Relaxed structures from a DFT study of an O vacancy near the interface of orthorhombic Hf0.5Zr0.5O2(100) on amorphous Al2O3

They can include metastable forms and reference structures, such as a clean host or a free molecule. Learned potentials proposed many of the starting structures, and made any amorphous part.

A reaction's end (Al54H2Hf25O180Zr25), relaxed in HSE06:
286
Lattice="11.3069 0 0 0.0483 11.343 0 0 0 24.4208" pbc="T T T"
O 6.211 1.593 0.099
O 7.114 3.965 0.067
O 3.616 8.166 0.111
O 7.534 8.672 0.103
O 4.488 10.763 0.088
O 1.392 3.389 0.182
O 4.703 4.49 0.227
O 8.633 6.103 0.17
O 10.077 10.068 0.385
O 8.964 2.182 0.475
O 11.14 6.457 0.512
O 1.819 10.989 0.498
Zr 6.412 11.108 0.952
Zr 1.916 1.631 1.14
Zr 4.149 6.379 1.056
Zr 8.87 4.249 1.155
Zr 11.103 8.311 1.229
Hf 1.079 5.063 1.422
Hf 9.867 0.616 1.547
Hf 5.542 3.04 1.463
Hf 7.557 7.209 1.503
Hf 3.251 9.726 1.457
O 3.783 1.828 1.796
O 8.159 10.957 1.952
O 10.651 4.048 2.074
O 1.538 8.611 2.07
O 5.929 6.188 2.239
O 9.455 7.92 2.415
O 5.09 10.213 2.447
O 0.414 1.141 2.481
O 2.8 5.644 2.52
O 7.309 3.413 2.562
O 6.056 1.217 2.701
O 3.857 8.002 2.726
O 1.626 3.404 2.791
O 8.368 5.67 2.795
O 10.554 10.292 2.864
O 0.385 6.416 3.089
O 7.108 8.554 3.084
O 2.646 10.962 3.091
O 9.398 1.783 3.195
O 4.884 3.954 3.209
Zr 4.348 0.635 3.717
Zr 8.8 9.652 3.705
Zr 11.15 2.89 3.778
Zr 2.117 7.427 3.785
Zr 6.594 5.127 3.862
Hf 7.564 1.845 4.071
Hf 3.078 4.083 4.114
Hf 9.893 6.364 4.074
Hf 5.339 8.643 4.075
Hf 0.806 10.896 4.091
O 3.198 2.028 4.62
O 0.971 8.864 4.649
O 7.751 11.124 4.615
O 10.026 4.34 4.662
O 5.467 6.615 4.707
O 0.157 1.282 5.109
O 2.423 5.826 5.121
O 9.233 8.098 5.08
O 4.701 10.383 5.071
O 6.946 3.534 5.177
O 5.818 1.294 5.364
O 1.327 3.546 5.412
O 8.11 5.825 5.379
O 3.57 8.116 5.367
O 10.395 10.366 5.439
O 8.859 2.037 5.812
O 4.365 4.305 5.833
O 11.145 6.574 5.804
O 6.659 8.861 5.771
O 2.11 11.102 5.801
Zr 1.953 1.785 6.4
Zr 8.759 4.081 6.411
Zr 4.235 6.361 6.404
Zr 11.016 8.628 6.404
Zr 6.522 10.896 6.372
Hf 9.98 0.614 6.718
Hf 5.502 2.87 6.738
Hf 0.972 5.143 6.73
Hf 7.785 7.422 6.704
Hf 3.254 9.695 6.71
O 3.784 1.733 7.287
O 10.588 3.993 7.303
O 6.084 6.3 7.27
O 1.533 8.595 7.303
O 8.319 10.839 7.311
O 0.455 1.114 7.707
O 7.267 3.416 7.742
O 2.741 5.665 7.707
O 5.039 10.211 7.691
O 9.544 7.948 7.757
O 6.149 1.152 8.027
O 8.46 5.674 7.988
O 3.894 7.949 7.98
O 10.64 10.207 8.035
O 1.617 3.39 8.062
O 7.205 8.542 8.423
O 9.413 1.776 8.474
O 4.914 3.98 8.485
O 0.395 6.292 8.455
O 2.686 10.823 8.46
Zr 4.392 0.566 9.005
Zr 6.649 5.14 9.007
Zr 2.133 7.38 9.013
Zr 11.115 2.862 9.051
Zr 8.853 9.723 9.092
Hf 5.416 8.517 9.333
Hf 0.832 10.805 9.284
Hf 7.621 1.834 9.42
Hf 3.116 3.987 9.373
Hf 9.899 6.393 9.361
O 5.392 6.502 9.838
O 3.217 1.949 9.943
O 0.938 8.796 9.921
O 10.096 4.372 10.005
O 7.713 11.167 9.982
O 2.468 5.722 10.241
O 0.229 1.193 10.263
O 7.076 3.588 10.32
O 4.801 10.245 10.281
O 9.315 8.119 10.416
O 8.085 5.885 10.55
O 3.549 8.062 10.647
O 10.324 10.436 10.642
O 5.745 1.37 10.707
O 1.329 3.473 10.729
O 6.77 8.865 10.999
O 8.92 2.024 11.163
O 4.379 4.218 11.247
O 11.141 6.617 11.195
O 2.08 10.896 11.164
Zr 1.875 1.54 11.517
Zr 4.114 6.289 11.624
Zr 8.628 4.149 11.656
Zr 11.079 8.758 11.66
Zr 6.391 10.868 11.659
Hf 0.816 5.051 11.894
Hf 7.864 7.42 11.953
Hf 3.448 9.625 12.044
Hf 9.98 0.588 12.199
H 4.437 11.237 12.185
Hf 5.279 2.698 12.25
O 5.926 6.747 12.367
O 10.454 4.132 12.656
O 2.372 5.949 12.735
O 8.439 10.683 12.721
O 3.355 2.034 12.786
O 1.514 8.544 12.826
O 0.383 1.653 12.916
H 5.301 9.63 12.941
O 7.076 3.349 12.965
O 8.32 5.697 13.113
O 9.641 8.096 13.127
O 11.161 10.361 13.117
O 6.135 0.846 13.272
O 3.88 7.733 13.416
O 7.319 8.284 13.812
O 9.424 1.966 13.919
Al 10.96 2.984 13.941
O 1.344 3.919 13.904
Al 5.637 7.637 13.945
Al 2.148 7.181 14.044
O 2.998 10.352 13.953
Al 8.634 9.509 14.071
Al 2.842 2.934 14.206
O 4.406 3.762 14.187
Al 1.258 9.894 14.183
Al 7.894 2.683 14.36
O 0.316 6.414 14.506
Al 10.154 7.36 14.729
Al 7.707 5.679 14.757
O 5.942 6.026 14.846
Al 6.376 0.312 14.909
Al 4.467 5.126 15.245
Al 4.095 9.862 15.243
O 1.692 8.428 15.319
O 7.745 10.518 15.292
O 8.106 4.091 15.43
Al 0.952 4.983 15.409
O 2.774 5.808 15.364
O 10.035 9.053 15.389
O 6.978 1.8 15.533
O 5.255 8.509 15.492
O 2.252 2.148 15.562
O 10.806 3.868 15.597
O 0.825 10.957 15.638
O 8.9 6.6 15.731
O 5.022 11.268 15.851
Al 1.621 0.934 16.536
Al 11.013 9.972 16.566
Al 9.382 3.942 16.68
O 3.192 9.926 16.732
O 4.437 4.862 16.993
Al 6.123 8.14 17.029
Al 2.169 8.594 17.026
Al 8.206 10.282 16.976
Al 7.335 1.982 17.22
O 1.166 5.236 17.232
O 9.08 2.297 17.331
O 7.857 8.606 17.338
O 9.805 10.884 17.425
Al 2.918 5.641 17.508
O 6.633 6.449 17.452
Al 4.325 11.045 17.572
Al 8.552 6.858 17.675
O 7.283 0.278 17.759
O 0.43 1.341 17.79
O 3.107 7.357 17.8
O 0.667 9.148 17.813
O 2.799 0.731 17.86
O 6.445 3.211 17.927
Al 5.936 4.845 17.941
O 8.987 5.061 17.987
O 5.368 9.426 17.951
Al 10.072 1.14 18.297
O 10.313 7.133 18.281
Al 0.213 5.851 18.604
O 5.061 0.316 19.046
Al 1.629 1.097 19.191
O 3.097 5.339 19.328
Al 11.322 8.327 19.316
Al 6.892 0.112 19.476
O 1.212 7.01 19.481
Al 5.011 9.209 19.636
O 5.846 4.93 19.702
O 7.98 6.793 19.732
O 10.208 2.134 19.812
O 1.675 2.848 19.765
O 10.853 4.742 19.789
Al 3.058 7.235 19.783
O 8.824 0.197 19.944
O 4.998 7.473 19.885
O 3.228 9.197 19.852
Al 9.043 5.141 19.964
O 0.526 11.178 19.991
O 9.813 8.902 20.148
O 8.117 3.709 20.323
Al 3.055 3.876 20.27
O 6.833 1.623 20.385
O 4.449 2.828 20.366
Al 0.09 3.218 20.438
Al 6.31 6.449 20.361
O 6.423 10.028 20.373
O 2.747 0.536 20.514
Al 4.419 1.079 20.482
Al 6.279 3.37 20.499
Al 8.611 1.995 20.646
Al 10.254 10.582 20.67
Al 2.05 10.23 20.753
O 0.808 8.937 20.975
Al 8.903 7.69 21.161
O 9.322 5.989 21.577
O 3.031 7.17 21.808
O 4.984 0.291 21.983
O 2.512 4.295 21.954
O 7.737 8.703 22.042
O 0.22 2.769 22.142
O 6.42 6.251 22.095
Al 6.306 10.3 22.127
O 6.249 3.514 22.306
O 8.747 2.059 22.409
O 0.468 6.353 22.447
Al 0.267 8.108 22.417
O 2.777 10.086 22.419
O 10.276 10.566 22.417
O 5.293 8.884 22.554
Al 2.125 5.903 22.657
Al 3.591 8.548 22.808
Al 1.792 2.983 22.936
O 9.863 7.984 22.901
Al 3.62 0.129 23.125
Al 6.592 7.778 23.121
Al 10.06 5.996 23.304
O 2.729 1.601 23.393
Al 7.317 2.492 23.423
Al 10.188 2.47 23.428
Al 6.061 4.977 23.42
Al 8.837 9.575 23.415
O 7.422 10.863 23.397
O 10.038 4.222 23.788
O 0.807 8.937 23.835
Al 0.235 10.674 23.825
O 11.132 1.09 24.237
O 5.926 6.684 24.345
O 2.425 5.825 24.38
